Relaxed structures: Zr4NbC5

In Zr4NbC5, one Nb atom in 5 was replaced by Hf or W. All runs used one cell of 50 atoms, in which the atoms and the lattice relaxed.

Zr4NbC5 (I4/mmm), relaxed in PBEsol (our DFT code):
{"group": "I4/mmm", "cell": {"a": 3.271, "c": 23.088}, "sites": [["C", "2b", 0, 0, 0.5], ["C", "4e", 0, 0, 0.0965], ["C", "4e", 0, 0, 0.3006], ["Nb", "2a", 0, 0, 0], ["Zr", "4e", 0, 0, 0.1995], ["Zr", "4e", 0, 0, 0.4015]]}

Zr4NbC5 (I4/mmm), relaxed in SG4 (VASP):
{"group": "I4/mmm", "cell": {"a": 3.268, "c": 23.071}, "sites": [["C", "2b", 0, 0, 0.5], ["C", "4e", 0, 0, 0.0964], ["C", "4e", 0, 0, 0.3006], ["Nb", "2a", 0, 0, 0], ["Zr", "4e", 0, 0, 0.1994], ["Zr", "4e", 0, 0, 0.4015]]}

Zr4NbC5 (I4/mmm), relaxed in r2SCAN+D3(BJ) (our DFT code):
{"group": "I4/mmm", "cell": {"a": 3.288, "c": 23.204}, "sites": [["C", "2b", 0, 0, 0.5], ["C", "4e", 0, 0, 0.0963], ["C", "4e", 0, 0, 0.3007], ["Nb", "2a", 0, 0, 0], ["Zr", "4e", 0, 0, 0.1995], ["Zr", "4e", 0, 0, 0.4015]]}

Zr4NbC5 (I4/mmm), relaxed in HSE06 (our DFT code):
{"group": "I4/mmm", "cell": {"a": 3.283, "c": 23.165}, "sites": [["C", "2b", 0, 0, 0.5], ["C", "4e", 0, 0, 0.096], ["C", "4e", 0, 0, 0.3007], ["Nb", "2a", 0, 0, 0], ["Zr", "4e", 0, 0, 0.1995], ["Zr", "4e", 0, 0, 0.4015]]}

Hf substituting for Nb in Zr4NbC5 (I4/mmm), 1 in 5, relaxed in r2SCAN (our DFT code):
{"group": "I4/m", "cell": {"a": 7.387, "c": 23.326}, "sites": [["C", "2b", 0, 0, 0.5], ["C", "4e", 0, 0, 0.098], ["C", "4e", 0, 0, 0.3007], ["C", "8h", 0.1002, 0.3046, 0], ["C", "16i", 0.0997, 0.2998, 0.4035], ["C", "16i", 0.1, 0.3002, 0.1994], ["Hf", "2a", 0, 0, 0], ["Nb", "8h", 0.0983, 0.2999, 0.5], ["Zr", "4e", 0, 0, 0.1997], ["Zr", "4e", 0, 0, 0.4015], ["Zr", "16i", 0.0999, 0.3002, 0.0987], ["Zr", "16i", 0.1, 0.3, 0.3005]]}

Hf substituting for Nb in Zr4NbC5 (I4/mmm), 1 in 5, relaxed in PBEsol (our DFT code):
{"group": "I4/m", "cell": {"a": 7.323, "c": 23.13}, "sites": [["C", "2b", 0, 0, 0.5], ["C", "4e", 0, 0, 0.0983], ["C", "4e", 0, 0, 0.3007], ["C", "8h", 0.1004, 0.3043, 0], ["C", "16i", 0.0998, 0.2998, 0.4033], ["C", "16i", 0.1, 0.3001, 0.1995], ["Hf", "2a", 0, 0, 0], ["Nb", "8h", 0.0993, 0.2997, 0.5], ["Zr", "4e", 0, 0, 0.1998], ["Zr", "4e", 0, 0, 0.4015], ["Zr", "16i", 0.0999, 0.3003, 0.0988], ["Zr", "16i", 0.1, 0.3, 0.3005]]}

Hf substituting for Nb in Zr4NbC5 (I4/mmm), 1 in 5, relaxed in SG4 (VASP):
{"group": "I4/m", "cell": {"a": 7.317, "c": 23.113}, "sites": [["C", "2b", 0, 0, 0.5], ["C", "4e", 0, 0, 0.0983], ["C", "4e", 0, 0, 0.3007], ["C", "8h", 0.1005, 0.3044, 0], ["C", "16i", 0.0998, 0.2998, 0.4034], ["C", "16i", 0.1, 0.3001, 0.1995], ["Hf", "2a", 0, 0, 0], ["Nb", "8h", 0.0994, 0.2997, 0.5], ["Zr", "4e", 0, 0, 0.1998], ["Zr", "4e", 0, 0, 0.4015], ["Zr", "16i", 0.0999, 0.3003, 0.0988], ["Zr", "16i", 0.1, 0.3001, 0.3005]]}

Hf substituting for Nb in Zr4NbC5 (I4/mmm), 1 in 5, relaxed in r2SCAN+D3(BJ) (our DFT code):
{"group": "I4/m", "cell": {"a": 7.361, "c": 23.246}, "sites": [["C", "2b", 0, 0, 0.5], ["C", "4e", 0, 0, 0.0981], ["C", "4e", 0, 0, 0.3007], ["C", "8h", 0.1002, 0.3044, 0], ["C", "16i", 0.0997, 0.2998, 0.4035], ["C", "16i", 0.1, 0.3002, 0.1995], ["Hf", "2a", 0, 0, 0], ["Nb", "8h", 0.0986, 0.2999, 0.5], ["Zr", "4e", 0, 0, 0.1997], ["Zr", "4e", 0, 0, 0.4015], ["Zr", "16i", 0.0999, 0.3002, 0.0988], ["Zr", "16i", 0.1, 0.3, 0.3005]]}

Hf substituting for Nb in Zr4NbC5 (I4/mmm), 1 in 5, relaxed in HSE06 (our DFT code):
{"group": "I4/m", "cell": {"a": 7.351, "c": 23.218}, "sites": [["C", "2b", 0, 0, 0.5], ["C", "4e", 0, 0, 0.0982], ["C", "4e", 0, 0, 0.3008], ["C", "8h", 0.1005, 0.3056, 0], ["C", "16i", 0.0997, 0.2998, 0.4037], ["C", "16i", 0.1, 0.3002, 0.1994], ["Hf", "2a", 0, 0, 0], ["Nb", "8h", 0.0981, 0.3, 0.5], ["Zr", "4e", 0, 0, 0.1997], ["Zr", "4e", 0, 0, 0.4015], ["Zr", "16i", 0.1, 0.3, 0.3005], ["Zr", "16i", 0.1, 0.3002, 0.0988]]}

W substituting for Nb in Zr4NbC5 (I4/mmm), 1 in 5, relaxed in r2SCAN (our DFT code):
{"group": "I4/m", "cell": {"a": 7.37, "c": 23.241}, "sites": [["C", "2b", 0, 0, 0.5], ["C", "4e", 0, 0, 0.0945], ["C", "4e", 0, 0, 0.3006], ["C", "8h", 0.0999, 0.2944, 0], ["C", "16i", 0.1001, 0.2999, 0.1992], ["C", "16i", 0.1005, 0.3004, 0.404], ["Nb", "8h", 0.1027, 0.3003, 0.5], ["W", "2a", 0, 0, 0], ["Zr", "4e", 0, 0, 0.1991], ["Zr", "4e", 0, 0, 0.4017], ["Zr", "16i", 0.0999, 0.2999, 0.0983], ["Zr", "16i", 0.1, 0.2998, 0.3005]]}

W substituting for Nb in Zr4NbC5 (I4/mmm), 1 in 5, relaxed in PBEsol (our DFT code):
{"group": "I4/m", "cell": {"a": 7.305, "c": 23.054}, "sites": [["C", "2b", 0, 0, 0.5], ["C", "4e", 0, 0, 0.0947], ["C", "4e", 0, 0, 0.3006], ["C", "8h", 0.0997, 0.2948, 0], ["C", "16i", 0.1, 0.3, 0.1992], ["C", "16i", 0.1002, 0.3004, 0.4037], ["Nb", "8h", 0.1001, 0.2999, 0.5], ["W", "2a", 0, 0, 0], ["Zr", "4e", 0, 0, 0.199], ["Zr", "4e", 0, 0, 0.4014], ["Zr", "16i", 0.1, 0.2999, 0.3005], ["Zr", "16i", 0.1, 0.2998, 0.0984]]}

W substituting for Nb in Zr4NbC5 (I4/mmm), 1 in 5, relaxed in SG4 (VASP):
{"group": "I4/m", "cell": {"a": 7.299, "c": 23.038}, "sites": [["C", "2b", 0, 0, 0.5], ["C", "4e", 0, 0, 0.0947], ["C", "4e", 0, 0, 0.3006], ["C", "8h", 0.0997, 0.295, 0], ["C", "16i", 0.1, 0.3, 0.1992], ["C", "16i", 0.1002, 0.3004, 0.4038], ["Nb", "8h", 0.1, 0.2999, 0.5], ["W", "2a", 0, 0, 0], ["Zr", "4e", 0, 0, 0.199], ["Zr", "4e", 0, 0, 0.4014], ["Zr", "16i", 0.0999, 0.2999, 0.3005], ["Zr", "16i", 0.1, 0.2999, 0.0984]]}

W substituting for Nb in Zr4NbC5 (I4/mmm), 1 in 5, relaxed in r2SCAN+D3(BJ) (our DFT code):
{"group": "I4/m", "cell": {"a": 7.344, "c": 23.162}, "sites": [["C", "2b", 0, 0, 0.5], ["C", "4e", 0, 0, 0.0945], ["C", "4e", 0, 0, 0.3006], ["C", "8h", 0.1, 0.2946, 0], ["C", "16i", 0.1001, 0.2999, 0.1992], ["C", "16i", 0.1004, 0.3004, 0.4039], ["Nb", "8h", 0.1024, 0.3004, 0.5], ["W", "2a", 0, 0, 0], ["Zr", "4e", 0, 0, 0.1991], ["Zr", "4e", 0, 0, 0.4016], ["Zr", "16i", 0.1, 0.2999, 0.0983], ["Zr", "16i", 0.1, 0.2998, 0.3005]]}

W substituting for Nb in Zr4NbC5 (I4/mmm), 1 in 5, relaxed in HSE06 (our DFT code):
{"group": "I4/m", "cell": {"a": 7.334, "c": 23.118}, "sites": [["C", "2b", 0, 0, 0.5], ["C", "4e", 0, 0, 0.0943], ["C", "4e", 0, 0, 0.3007], ["C", "8h", 0.1003, 0.295, 0], ["C", "16i", 0.1001, 0.2999, 0.1991], ["C", "16i", 0.1006, 0.3004, 0.4042], ["Nb", "8h", 0.1038, 0.3012, 0.5], ["W", "2a", 0, 0, 0], ["Zr", "4e", 0, 0, 0.1992], ["Zr", "4e", 0, 0, 0.4019], ["Zr", "16i", 0.1, 0.2998, 0.3005], ["Zr", "16i", 0.1, 0.3, 0.0984]]}
